Relaxed surfaces of SrNiO3 (Pbca)

Miller indices refer to the conventional cell with roughly a = 10.7 Å, b = 9.3 Å, c = 4.8 Å. A slab's termination, or an adsorbate's site, needn't be the most stable one. Unless it was free, the lattice is the bulk crystal's, which may come from another functional.

A (131) slab (40 Ni, 120 O and 40 Sr atoms), relaxed in r2SCAN+U:
200
Lattice="11.7324 0 0 5.7682 16.1643 0 0 0 28.0039" pbc="T T F"
O 7.758 15.729 7.379
Ni 8.299 14.103 7.72
O 12.902 16.028 7.705
O 9.086 12.594 7.898
O 7.535 5.117 8.042
O 14.463 7.804 8.012
O 5.77 7.637 8.144
Ni 13.614 14.454 8.225
Sr 9.153 1.027 8.342
O 12.165 1.591 8.397
Ni 7.396 6.933 8.418
O 12.383 9.428 8.371
Sr 11.382 12.17 8.448
O 14.069 12.724 8.363
O 8.801 5.662 8.479
O 2.021 4.95 8.57
Sr 14.799 10.134 8.686
Ni 6.658 15.952 8.714
Ni 12.939 7.709 8.821
O 7.912 8.612 8.803
Sr 11.24 4.665 8.876
O 7.062 14.139 9.047
O 5.708 10.428 9.133
O 4.843 1.056 9.237
Sr 2.772 2.573 9.287
Ni 6.457 0.062 9.423
Sr 16.245 13.517 9.429
O 11.454 14.547 9.361
O 13.237 5.948 9.468
Sr 4.068 6.349 9.643
Ni 6.251 8.702 9.603
O 11.226 7.616 9.71
O 16.741 15.994 9.698
O 7.188 1.864 9.784
Sr 7.966 11.6 9.843
O 13.881 15.398 9.782
O 10.152 10.258 9.899
O 10.083 2.534 9.956
O 5.018 3.797 10.1
O 6.837 6.916 10.125
Ni 11.766 9.361 10.103
Ni 11.67 1.51 10.169
O 1.515 0.547 10.41
O 13.39 8.489 10.381
Sr 7.568 4.388 10.528
O 4.623 8.743 10.538
Ni 5.534 2.015 10.644
O 12.359 3.185 10.639
O 12.37 11.101 10.564
Sr 9.479 15.309 10.595
O 15.362 11.386 10.736
Ni 5.239 10.473 10.934
O 10.213 12.79 10.891
O 10.276 5.02 11.069
Sr 9.089 8.087 11.066
O 6.862 9.574 11.139
O 5.964 0.342 11.291
O 5.871 12.206 11.284
Sr 12.784 13.579 11.303
Ni 10.735 11.091 11.437
O 3.89 2.172 11.574
Ni 10.718 3.267 11.554
O 2.904 4.808 11.686
O 15.491 14.001 11.721
Sr 8.493 0.882 11.873
Ni 4.534 3.886 11.892
Sr 12.471 6.432 11.882
O 11.243 9.363 11.92
O 11.136 1.51 11.985
O 6.143 2.996 12.177
Ni 15.99 12.279 12.243
O 5.148 5.629 12.26
O 9.098 11.168 12.343
O 8.11 13.821 12.402
Sr 6.011 15.336 12.397
O 9.096 3.322 12.451
Sr 13.877 9.939 12.466
O 8.135 5.93 12.58
O 3.024 7.432 12.704
O 4.754 10.547 12.747
Ni 9.722 12.887 12.676
Ni 9.738 5.038 12.851
Sr 1.739 2.734 13.026
Sr 5.644 8.066 12.962
O 11.325 12.012 12.965
O 10.373 14.617 13.018
O 11.341 4.094 13.096
Ni 3.539 5.686 13.181
O 10.385 6.729 13.211
O 14.378 12.332 13.158
O 13.35 14.952 13.293
O 2.51 0.288 13.368
O 8.293 8.533 13.537
Ni 14.974 14.072 13.521
Sr 5.124 0.931 13.694
O 4.031 3.974 13.715
Sr 7.018 11.681 13.673
O 4.877 13.185 13.748
Ni 8.75 14.707 13.906
O 15.592 15.786 13.871
O 13.641 5.756 14.133
Ni 8.75 6.835 14.097
O 7.701 1.404 14.289
Sr 6.609 4.447 14.31
O 12.624 8.357 14.256
Sr 10.482 9.862 14.331
Ni 14.259 7.471 14.483
O 9.207 13.01 14.467
O 9.223 5.09 14.636
O 4.151 6.59 14.711
O 14.855 9.21 14.846
O 7.115 14.813 14.793
Ni 13.962 15.857 14.823
O 12.124 1.285 14.908
Sr 9.993 2.644 14.978
O 7.127 6.926 14.986
O 6.176 9.53 15.039
Sr 11.856 13.476 15.042
Ni 1.995 0.34 15.153
Ni 7.779 8.656 15.328
O 12.746 10.996 15.257
O 14.477 14.111 15.3
O 9.366 15.613 15.423
Sr 15.356 11.603 15.537
O 2.637 2.056 15.552
Sr 11.489 6.206 15.607
O 9.391 7.722 15.602
O 8.402 10.374 15.661
O 12.352 15.913 15.744
O 5.589 2.382 15.827
Ni 13.243 9.264 15.761
O 12.329 3.868 16.019
Ni 7.199 1.492 16.112
Sr 3.24 4.496 16.131
O 6.257 12.179 16.084
Sr 16.762 15.111 16.122
O 8.828 0.571 16.318
O 13.742 7.541 16.283
Ni 1.014 2.111 16.45
O 7.843 3.206 16.43
Ni 6.765 10.452 16.567
O 5.768 5.036 16.713
Sr 4.717 7.964 16.701
O 11.63 9.337 16.72
O 1.456 0.358 16.935
O 10.638 11.969 16.864
Sr 8.411 13.455 16.938
O 7.287 8.753 17.113
Ni 12.261 11.07 17.07
O 13.871 10.156 17.268
O 11.106 2.193 17.365
Ni 6.198 3.364 17.36
Sr 8.022 6.233 17.409
O 5.13 10.442 17.44
Sr 4.165 0.99 17.476
O 12.878 12.799 17.466
O 10.217 4.831 17.594
O 15.843 13.054 17.623
Ni 11.795 3.868 17.835
O 6.714 1.581 17.903
Ni 5.735 12.181 17.901
O 10.664 14.626 17.879
O 1.65 2.844 18.048
O 7.348 11.285 18.105
O 4.544 3.515 18.22
O 3.619 6.144 18.221
Sr 9.535 9.942 18.161
O 12.492 5.549 18.306
O 6.275 13.927 18.293
Ni 11.25 12.841 18.401
Sr 13.433 15.194 18.361
O 15.996 15.595 18.536
Ni 5.275 5.316 18.581
O 6.047 6.995 18.643
Sr 12.988 8.025 18.575
Sr 8.96 2.805 18.717
O 6.89 4.322 18.767
O 11.793 11.115 18.871
O 10.439 7.404 18.957
Sr 0.493 0.713 19.128
O 9.588 12.93 19.201
Ni 16.294 13.834 19.183
Ni 10.842 5.59 19.29
Sr 14.434 11.409 19.318
O 9.711 0.429 19.434
O 8.699 15.88 19.525
O 11.299 3.787 19.607
O 3.431 8.819 19.64
Sr 6.119 9.373 19.556
O 5.117 12.115 19.633
Ni 10.105 14.61 19.586
Sr 2.579 4.351 19.662
Ni 3.887 7.089 19.779
O 11.731 13.905 19.86
O 4.198 0.261 19.962
O 14.77 13.738 19.992
O 8.415 8.949 20.106
O 4.599 5.515 20.299
Ni 9.201 7.439 20.284
O 9.742 5.813 20.625

A (301) slab (32 Ni, 96 O and 32 Sr atoms), relaxed in r2SCAN+U:
160
Lattice="9.3238 0 0 0 18.0069 0 0 0 26.9852" pbc="T T F"
O 3.274 3.911 7.741
Ni 2.787 5.584 7.919
O 3.943 14.622 7.873
O 2.636 7.284 8.032
O 3.168 12.095 8.235
O 6.048 10.58 8.324
O 6.25 16.394 8.314
Sr 1.087 17.764 8.276
O 7.159 1.74 8.473
Ni 2.497 13.857 8.507
Ni 6.95 0.035 8.625
O 8.59 9.052 8.631
Sr 3.871 9.303 8.552
O 1.747 15.517 8.749
O 7.78 6.491 8.848
Sr 5.443 13.043 8.862
O 3.002 1.442 8.971
Ni 2.29 3.202 9.003
Sr 8.408 3.897 9.06
O 1.543 4.916 9.056
Ni 7.136 8.258 9.125
O 0.995 12.814 9.192
O 8.35 17.104 9.231
O 6.32 9.875 9.524
Sr 0.754 7.448 9.639
O 1.699 10.11 9.586
Sr 3.945 16.41 9.601
O 5.549 7.289 9.741
O 7.699 14.308 9.72
O 0.826 2.28 9.856
Ni 2.383 11.822 9.861
Ni 7.007 15.996 9.963
Sr 8.672 11.082 10.106
O 6.198 4.541 10.184
O 3.098 13.533 10.173
O 6.266 17.783 10.249
Sr 5.276 2.144 10.278
Ni 6.927 6.267 10.456
O 1.601 17.71 10.551
Ni 2.275 1.43 10.684
O 3.796 10.789 10.654
O 5.622 15.037 10.711
O 2.95 3.179 10.83
O 7.626 7.931 10.835
Sr 0.768 14.69 10.914
Sr 3.895 5.656 11.009
O 3.051 8.11 10.989
O 8.365 5.261 11.206
O 6.332 12.371 11.161
Ni 2.337 9.841 11.29
Ni 7.036 14.06 11.437
O 3.724 0.543 11.475
O 7.664 2.611 11.585
O 1.628 11.519 11.586
Sr 8.567 0.194 11.712
O 7.746 15.784 11.67
Sr 5.427 9.132 11.778
Ni 6.929 4.315 11.892
O 0.896 8.831 11.976
O 3.077 15.882 11.982
O 6.199 5.992 12.188
O 8.446 13.098 12.159
Ni 2.338 17.565 12.235
O 1.584 1.278 12.434
O 1.602 6.136 12.376
Sr 0.754 3.656 12.455
Sr 3.92 12.722 12.468
O 5.513 3.321 12.603
O 7.743 10.428 12.591
Ni 2.304 7.858 12.687
Ni 7.029 12.11 12.873
O 3.011 9.541 13.01
O 0.933 16.592 12.966
O 6.263 0.637 13.054
Sr 5.468 16.238 13.147
Sr 8.559 7.186 13.157
O 6.319 13.825 13.161
Ni 6.954 2.37 13.304
O 3.724 6.866 13.404
O 1.678 13.947 13.39
O 7.646 4.06 13.595
O 5.6 11.141 13.581
Ni 2.369 15.637 13.681
Sr 3.856 1.769 13.839
O 3.005 4.182 13.824
Sr 0.765 10.821 13.829
O 3.061 17.37 13.931
O 8.391 1.415 14.02
O 6.313 8.465 13.975
Ni 2.295 5.897 14.112
Ni 7.02 10.149 14.298
O 1.581 7.579 14.395
O 3.811 14.686 14.382
Sr 5.404 5.284 14.517
Sr 8.57 14.351 14.53
O 7.722 11.871 14.609
O 7.74 16.729 14.552
Ni 6.986 0.442 14.75
O 0.878 4.909 14.826
O 3.125 12.015 14.798
O 6.247 2.124 15.003
O 8.428 9.176 15.009
Ni 2.395 13.692 15.093
Sr 3.897 8.875 15.207
O 1.578 2.223 15.315
Sr 0.756 17.813 15.273
O 7.696 6.487 15.399
O 1.659 15.395 15.4
Ni 2.288 3.947 15.548
O 5.6 17.464 15.511
Ni 6.987 8.166 15.695
O 2.992 5.636 15.825
O 0.959 12.745 15.779
O 6.273 9.897 15.996
Sr 5.429 12.351 15.976
Sr 8.556 3.317 16.071
O 1.698 10.075 16.15
O 6.373 14.828 16.155
O 3.702 2.97 16.274
O 5.528 7.218 16.331
Ni 7.048 16.577 16.301
O 7.723 0.297 16.434
Ni 2.397 11.74 16.529
O 3.058 0.224 16.736
Sr 4.048 15.863 16.707
O 6.226 4.474 16.812
O 3.126 13.466 16.801
Sr 0.652 6.925 16.879
Ni 2.317 2.011 17.023
Ni 6.941 6.185 17.124
O 8.498 15.726 17.129
O 3.775 10.718 17.244
O 1.625 3.699 17.266
Sr 8.57 10.559 17.347
Sr 5.379 1.597 17.384
O 7.624 7.896 17.399
O 3.004 8.131 17.462
O 0.974 0.903 17.755
O 8.329 5.193 17.794
Ni 2.188 9.748 17.861
O 7.781 13.091 17.929
Sr 0.916 14.11 17.926
Ni 7.034 14.804 17.982
O 6.322 16.565 18.015
Sr 3.88 4.964 18.123
O 1.543 11.516 18.137
O 7.577 2.49 18.236
Sr 5.453 8.703 18.433
O 0.733 8.955 18.354
Ni 2.374 17.972 18.36
Ni 6.826 4.15 18.478
O 2.165 16.267 18.512
Sr 8.237 0.243 18.709
O 3.074 1.613 18.671
O 6.156 5.911 18.75
O 3.276 7.427 18.661
O 6.688 10.723 18.953
O 5.381 3.385 19.112
Ni 6.537 12.423 19.066
O 6.05 14.096 19.245

A (111) slab (24 Ni, 72 O and 24 Sr atoms), relaxed in r2SCAN+U:
120
Lattice="10.5004 0 0 2.2213 11.5202 0 0 0 29.2523" pbc="T T F"
O 10.355 4.819 7.968
O 1.745 3.191 8.358
O 11.927 8.006 8.445
Ni 10.52 3.205 8.65
O 6.355 4.523 8.564
Sr 2.052 5.558 8.802
O 8.651 2.937 9.012
Sr 8.486 5.561 9.294
O 6.397 6.904 9.447
O 10.588 1.427 9.479
Ni 5.36 5.512 9.578
Ni 10.837 8.268 9.657
O 4.028 4.101 9.815
Sr 6.249 2.525 9.9
O 9.053 8.225 10.12
O 4.621 0.494 10.246
O 10.505 3.68 10.375
Ni 9.341 2.252 10.541
Sr 2.332 2.374 10.538
O 10.973 6.703 10.535
O 3.974 6.412 10.672
Ni 5.647 10.878 10.748
O 8.144 0.804 10.771
Sr 2.122 10.929 10.874
O 4.404 9.513 10.966
O 5.877 4.916 11.189
O 10.938 9.031 11.335
Ni 4.066 4.78 11.523
Sr 8.746 10.537 11.548
O 8.107 3.091 11.729
Sr 6.164 7.534 11.74
Ni 9.759 7.543 11.699
O 2.244 0.237 11.852
O 2.245 4.623 11.934
O 8.605 6.13 11.932
O 10.023 1.587 12.198
O 6.349 10.183 12.289
O 4.147 3.109 12.418
Sr 2.392 7.266 12.44
Ni 8.21 1.437 12.529
Ni 4.511 10.081 12.73
Sr 10.34 4.228 12.829
O 6.375 1.272 12.923
O 8.59 8.398 12.855
O 2.708 9.95 13.129
O 4.128 5.418 13.311
O 10.487 6.904 13.301
O 10.495 11.277 13.376
Sr 6.475 3.949 13.498
Ni 2.959 3.993 13.538
O 4.579 8.43 13.561
Ni 8.654 6.733 13.706
O 1.775 2.559 13.794
Sr 3.992 1.014 13.864
O 6.843 6.568 14.094
O 8.263 2.048 14.301
Ni 7.09 0.629 14.515
Sr 10.604 0.75 14.502
O 4.618 10.707 14.502
O 8.741 5.079 14.551
O 1.76 4.844 14.702
Ni 3.41 9.295 14.738
Sr 10.397 9.174 14.751
O 8.103 10.737 14.75
O 2.237 7.876 14.952
O 3.657 3.355 15.159
Sr 6.508 8.91 15.388
Ni 1.846 3.19 15.546
O 8.726 7.364 15.459
O 5.921 1.494 15.691
Ni 7.541 5.931 15.714
Sr 4.025 5.975 15.755
O 6.373 4.506 15.942
O 2.227 10.167 15.876
O 10.513 3.02 15.952
O 10.014 11.494 16.123
O 4.125 8.652 16.329
O 1.91 1.526 16.397
Sr 10.661 5.696 16.423
Ni 8.211 11.363 16.522
Ni 2.291 8.487 16.724
Sr 8.109 2.658 16.813
O 6.353 6.815 16.834
O 6.373 11.261 16.964
O 10.978 8.337 17.054
O 1.896 3.793 17.321
O 8.256 5.301 17.318
O 8.256 9.687 17.4
Sr 4.336 2.39 17.512
O 2.394 6.833 17.524
Ni 0.741 2.381 17.553
Ni 6.434 5.144 17.73
Sr 3.976 10.907 17.704
O 10.062 0.892 17.917
O 4.624 5.008 18.063
O 6.096 0.411 18.287
Sr 10.599 10.515 18.378
O 2.357 9.12 18.481
Ni 7.075 10.566 18.505
O 6.526 3.512 18.58
O 10.027 3.221 18.718
Sr 8.168 7.549 18.714
Ni 11.66 7.672 18.711
O 10.496 6.244 18.877
O 5.88 9.43 19.007
O 1.448 1.699 19.133
O 6.473 5.823 19.437
Sr 4.251 7.399 19.352
Ni 10.164 1.655 19.596
Ni 5.14 4.412 19.674
O 4.103 3.019 19.805
O 10.412 8.496 19.773
Sr 2.015 4.362 19.958
O 1.849 6.987 20.24
Sr 8.449 4.366 20.45
Ni 10.481 6.719 20.602
O 4.145 5.401 20.688
O 9.074 1.918 20.807
O 8.755 6.732 20.894
O 10.646 5.105 21.284

A (011) slab (24 Ni, 72 O and 24 Sr atoms), relaxed in r2SCAN+U with the first 46 atoms held:
120
Lattice="10.5004 0 0 0 10.6922 0 0 0 28.2946" pbc="T T F"
O 8.29 0.081 12.035
Sr 4.001 1.353 12.018
O 8.286 2.542 12.032
Sr 4.016 6.699 11.988
Ni 7.532 6.656 11.952
Ni 2.28 9.382 11.951
O 3.671 4.037 12.358
O 0.469 9.383 12.359
Sr 0.123 1.353 12.729
O 6.35 5.427 12.682
Sr 0.139 6.699 12.699
O 6.354 7.888 12.685
Ni 7.108 1.31 12.765
Ni 1.86 4.036 12.766
O 0.036 4.037 13.195
O 2.36 8.15 13.336
O 2.365 10.612 13.337
O 5.914 0.081 13.524
O 5.919 2.542 13.525
O 8.243 6.655 13.667
Ni 6.419 6.656 14.095
Sr 8.156 9.339 14.133
Ni 1.171 9.382 14.096
O 1.925 2.804 14.176
Sr 8.141 3.993 14.162
O 1.929 5.265 14.179
O 7.81 1.309 14.502
O 4.609 6.655 14.504
O 10.494 8.15 14.829
Sr 4.278 9.339 14.844
O 10.49 10.612 14.826
Ni 5.999 1.31 14.91
Ni 0.747 4.036 14.909
Sr 4.263 3.993 14.873
O 4.176 1.309 15.339
O 6.504 5.427 15.482
O 6.5 7.888 15.48
O 10.058 2.804 15.67
O 10.054 5.265 15.668
O 1.882 9.383 15.811
Ni 5.31 6.656 16.24
Ni 0.058 9.382 16.239
O 6.068 0.081 16.323
Sr 1.78 1.353 16.306
O 6.065 2.542 16.32
Sr 1.795 6.699 16.277
O 4.195 5.329 7.229
O 0.073 0.738 7.357
O 0.073 2.169 7.44
Sr 6.145 6.794 7.941
O 2.145 9.319 8.339
Ni 3.944 4.176 8.43
Ni 9.255 1.37 8.457
Sr 2.305 1.18 8.608
O 8.061 5.303 8.625
Sr 2.28 6.817 8.588
O 8.137 8.058 8.626
O 2.179 4.016 8.881
O 4.443 8.058 9.121
O 8.221 0.1 9.221
O 4.401 10.633 9.182
O 8.162 2.566 9.26
O 10.344 6.655 9.319
O 4.096 2.828 9.747
Sr 10.19 4.189 9.733
Ni 8.522 6.675 9.717
Sr 10.298 9.174 9.756
Ni 3.305 9.349 9.752
O 4.138 5.25 9.864
O 10.07 1.354 10.056
O 6.716 6.66 10.32
Sr 6.404 9.362 10.39
Ni 8.222 1.312 10.619
Ni 2.942 4.016 10.609
Sr 6.58 4.016 10.559
O 2.145 10.622 10.62
O 2.151 8.088 10.657
O 6.429 1.317 11.059
O 8.706 5.418 11.22
O 8.702 7.887 11.225
O 1.78 2.798 11.385
O 1.769 5.248 11.374
O 4.085 9.377 11.54
O 1.469 4.051 16.633
O 8.754 9.392 16.703
Sr 8.415 1.331 16.914
O 4.117 5.421 17.008
Sr 8.458 6.69 16.984
O 4.126 7.9 17.02
Ni 4.906 1.315 17.068
Ni 10.156 4.045 17.059
O 8.333 4.019 17.491
O 0.168 8.13 17.592
O 0.185 10.629 17.685
O 3.714 0.078 17.872
O 3.754 2.596 17.855
O 6.039 6.64 17.953
O 10.253 5.285 18.44
Ni 4.267 6.655 18.436
Sr 6.028 9.294 18.35
Ni 9.531 9.314 18.435
O 10.298 2.824 18.489
Sr 5.981 3.998 18.469
O 5.616 1.302 18.794
Sr 2.137 9.174 18.854
Sr 2.118 4.107 18.952
O 2.456 6.661 19.052
O 8.195 8.097 19.088
Ni 3.829 1.352 19.227
Ni 9.12 4.076 19.238
O 8.334 10.488 19.371
O 4.236 5.19 19.845
O 4.289 8.14 19.81
O 2.228 1.476 19.917
Sr 10.399 1.126 20.11
O 10.469 9.402 20.171
O 7.843 3.249 20.259
O 7.756 4.684 20.286
Ni 3.468 6.674 20.519
Ni 8.618 9.127 20.485

A (311) slab (32 Ni, 96 O and 32 Sr atoms), relaxed in r2SCAN+U with the first 60 atoms held:
160
Lattice="10.5004 0 0 -3.8365 16.7284 0 0 0 26.2395" pbc="T T F"
Sr 10.377 0.244 11.157
Ni 3.392 0.3 11.167
O 8.619 4.316 11.235
O 8.113 8.353 11.427
O 4.406 12.318 11.536
O 4.586 1.669 11.628
O 6.368 6.166 11.641
Sr 2.663 16.426 11.612
Ni 6.302 8.038 11.688
O 6.217 9.89 11.747
O 2.668 10.137 11.752
Ni 2.583 11.988 11.811
O 8.136 1.629 11.871
Sr 6.222 3.6 11.887
O 2.518 13.861 11.857
O 4.479 7.709 11.962
O 0.772 11.674 12.071
Ni 9.33 2.998 12.331
Sr 2.345 3.054 12.341
O 0.267 15.71 12.264
Sr 2.083 6.937 12.547
O -1.476 13.527 12.474
Ni -1.557 15.38 12.537
O 2.211 0.524 12.579
O 4 5.017 12.596
O 0.292 8.991 12.703
O 0.007 4.35 12.811
O -3.367 15.066 12.799
Sr 8.705 6.39 13.001
Ni 5.19 6.39 13.057
Sr -2.042 10.338 13.238
Ni 1.474 10.339 13.182
O 10.031 1.662 13.441
O 6.657 12.379 13.429
O 6.372 7.737 13.536
O 2.663 11.711 13.644
Ni 8.221 1.348 13.702
Sr 4.581 9.791 13.693
O 4.453 16.204 13.66
O 8.14 3.201 13.765
Ni -2.666 13.73 13.908
Sr 4.319 13.675 13.899
O 6.397 1.018 13.976
O 5.892 5.055 14.168
O 2.185 9.019 14.277
O 4.146 2.868 14.382
Ni 4.081 4.74 14.429
Sr 0.442 13.128 14.353
O -1.472 15.099 14.369
O 3.996 6.592 14.488
O 0.447 6.838 14.493
Sr 4.001 0.302 14.628
Ni 0.362 8.69 14.552
O 0.296 10.563 14.598
O 2.078 15.059 14.612
O 2.258 4.411 14.703
O -1.449 8.376 14.812
O -1.955 12.412 15.005
Ni 3.272 16.428 15.072
Sr -3.713 16.484 15.082
O 0.01 2.238 7.566
O 0.485 14.974 7.818
Sr 2.016 16.654 7.823
O 4.399 2.324 7.928
O 3.785 8.645 7.873
Ni 10.066 0.662 8.043
O 2.69 9.569 7.991
O 2.315 5.987 8.206
Ni 2.17 7.826 8.16
Sr -1.741 15.206 8.151
Ni 5.587 3.65 8.434
Sr 1.952 3.463 8.519
O 6.751 4.942 8.542
O 0.382 7.58 8.483
O 8.388 0.408 8.642
O 6.501 15.741 8.706
O -0.099 11.471 8.8
Sr 8.643 3.078 9.019
O -1.845 9.455 8.974
O -0.165 4.941 9.12
Ni -1.819 11.366 9.06
O -1.957 13.149 9.131
O 4.966 13.521 9.097
Ni 4.774 15.316 9.06
Sr 8.456 6.975 9.233
O 6.771 11.056 9.262
O 2.999 14.99 9.343
O 6.304 2.322 9.455
Ni 1.062 6.26 9.568
Sr 4.539 6.409 9.749
Sr 4.446 10.42 9.744
O 4.581 0.153 9.771
Ni 4.464 1.984 9.786
O 4.395 3.906 9.784
O 6.221 8.3 9.839
O 2.27 7.63 10.007
O 2.596 12.254 9.976
Sr 0.47 13.587 9.966
O 2.674 1.675 10.085
Sr 0.455 9.647 10.228
Ni 7.422 9.696 10.298
Ni 3.705 13.636 10.434
O 1.75 4.932 10.701
O -1.638 15.69 10.688
O -1.892 11.012 10.814
O 0.009 2.772 10.873
Sr 6.86 13.094 10.881
O 4.873 15.134 10.863
Ni -0.061 4.647 10.964
O -0.128 6.505 11.005
O 6.792 10.224 15.235
Ni 6.725 12.081 15.275
O 1.791 1.594 15.376
Sr -0.196 3.634 15.359
O 8.556 5.717 15.425
O 6.655 13.956 15.367
O 4.914 11.796 15.539
O 8.302 1.038 15.551
Ni 2.959 3.093 15.805
Ni -0.758 7.033 15.941
Sr 6.209 7.082 16.011
O 4.394 9.098 16.232
O 3.99 15.054 16.155
Sr 6.194 3.142 16.273
O 4.068 4.474 16.264
O 0.443 8.428 16.401
Sr 2.218 6.308 16.496
Sr 2.125 10.32 16.49
O 2.269 12.822 16.455
Ni 2.2 14.745 16.453
O 2.082 16.575 16.469
Ni 5.602 10.468 16.671
O 0.359 14.406 16.785
O 3.665 1.738 16.896
O -0.107 5.672 16.978
Sr -1.792 9.753 17.006
O 1.698 3.208 17.142
O 8.621 3.579 17.109
O 6.829 11.787 17.119
Ni 1.89 1.413 17.18
Ni 8.483 5.363 17.18
Sr -1.979 13.65 17.221
O 8.509 7.274 17.265
O 6.763 5.257 17.439
O 0.163 0.988 17.534
O -1.724 16.321 17.598
O -0.087 11.786 17.697
Sr 4.711 13.265 17.72
O 6.282 9.149 17.756
Ni 1.077 13.079 17.806
O 4.349 10.742 18.034
Sr 8.405 1.523 18.088
Ni 4.494 8.903 18.079
O 3.974 7.16 18.249
Ni -3.402 16.066 18.197
O 2.265 14.404 18.312
Sr 4.647 0.075 18.417
O 6.179 1.754 18.421
O 2.879 8.083 18.366
O 6.654 14.49 18.673

A (101) slab (24 Ni, 72 O and 24 Sr atoms), relaxed in r2SCAN+U:
120
Lattice="9.3238 0 0 0 11.7324 0 0 0 28.3838" pbc="T T F"
O 3.865 6.212 7.522
O 7.878 9.014 7.612
Ni 2.437 11.315 7.676
O 6.579 9.541 7.938
O 7.915 1.348 8.201
O 1.759 9.77 8.208
Sr 4.006 8.495 8.345
Ni 2.615 5.516 8.435
O 5.494 2.537 8.727
Sr 0.5 2.708 8.722
O 3.79 11.005 8.731
O 3.057 3.838 9.038
Ni 7.03 8.092 8.957
O 1.583 0.495 9.13
Sr 5.603 4.889 9.272
Sr 8.389 10.999 9.265
O 7.731 3.671 9.362
O 1.032 5.104 9.361
Ni 6.971 2.038 9.555
O 7.738 6.549 9.613
Ni 2.29 10.601 9.873
O 5.576 7.651 10.008
O 3.085 6.155 10.085
O 6.235 0.283 10.268
Sr 3.955 1.613 10.312
Sr 0.69 7.401 10.516
O 2.997 9.014 10.544
Ni 2.314 4.529 10.596
O 7.685 8.797 10.571
O 8.39 1.446 10.804
O 0.857 10.149 10.948
O 1.534 2.919 11.153
Ni 6.944 7.164 11.181
O 6.205 2.558 11.309
O 2.959 11.298 11.458
Sr 5.413 9.978 11.554
Sr 8.413 3.992 11.679
Ni 6.935 0.968 11.822
O 3.68 3.994 11.754
O 6.205 5.568 11.766
Ni 2.257 9.69 12.114
O 1.542 5.164 12.194
O 8.332 6.681 12.32
Sr 0.702 0.686 12.527
O 7.653 11.066 12.483
Sr 3.841 6.563 12.573
O 1.548 8.087 12.738
Ni 2.226 3.53 12.785
O 6.19 7.821 12.771
O 5.497 0.47 12.956
O 3.674 9.233 13.22
O 2.923 1.902 13.397
Ni 6.883 6.202 13.395
O 7.633 1.615 13.469
Sr 5.339 3.083 13.65
Sr 8.462 9.001 13.681
O 1.536 10.355 13.693
O 0.788 3.044 13.898
Ni 6.923 0.008 14.045
O 7.586 4.592 13.999
Ni 2.261 8.742 14.339
O 2.924 4.158 14.385
O 5.45 5.706 14.486
Sr 0.677 5.668 14.734
O 6.198 10.128 14.691
Sr 3.8 11.481 14.702
O 2.971 7.135 14.915
Ni 2.221 2.548 14.989
O 7.585 6.849 14.987
O 8.336 11.25 15.164
O 0.835 8.281 15.428
O 6.21 0.663 15.646
O 1.528 0.929 15.613
Ni 6.888 5.22 15.599
Sr 8.502 2.187 15.811
Sr 5.364 8.064 15.857
O 2.992 9.417 15.901
O 3.67 2.069 16.064
O 6.203 3.587 16.19
Ni 6.919 10.793 16.269
O 1.543 3.182 16.618
O 8.342 4.756 16.63
Ni 2.273 7.783 16.562
Sr 3.751 4.758 16.705
Sr 0.751 10.505 16.83
O 7.621 9.185 16.926
O 1.543 6.192 17.075
Ni 2.282 1.586 17.203
O 6.196 5.832 17.231
O 5.519 10.333 17.436
O 3.728 7.305 17.579
Ni 6.976 4.221 17.788
O 7.659 11.468 17.84
O 3.023 11.685 17.813
Sr 5.351 1.35 17.868
Sr 8.617 7.137 18.072
O 1.573 8.467 18.116
O 7.747 2.595 18.299
O 0.914 1.099 18.376
Ni 6.952 9.881 18.51
O 3.076 2.201 18.771
Ni 2.309 6.713 18.829
O 5.694 3.647 19.023
O 3.069 5.079 19.021
Sr 0.941 3.861 19.112
Sr 3.727 9.484 19.119
O 7.719 4.912 19.346
O 6.245 8.256 19.254
Ni 2.368 0.658 19.426
Sr 5.162 6.042 19.662
O 0.832 6.214 19.657
O 8.452 9.478 19.652
Ni 7.277 3.234 19.949
Sr 8.668 0.255 20.039
O 3.253 7.402 20.183
O 6.421 10.712 20.176
O 1.917 10.941 20.446
Ni 7.099 9.168 20.708
O 3.217 11.469 20.772
O 8.527 2.538 20.862
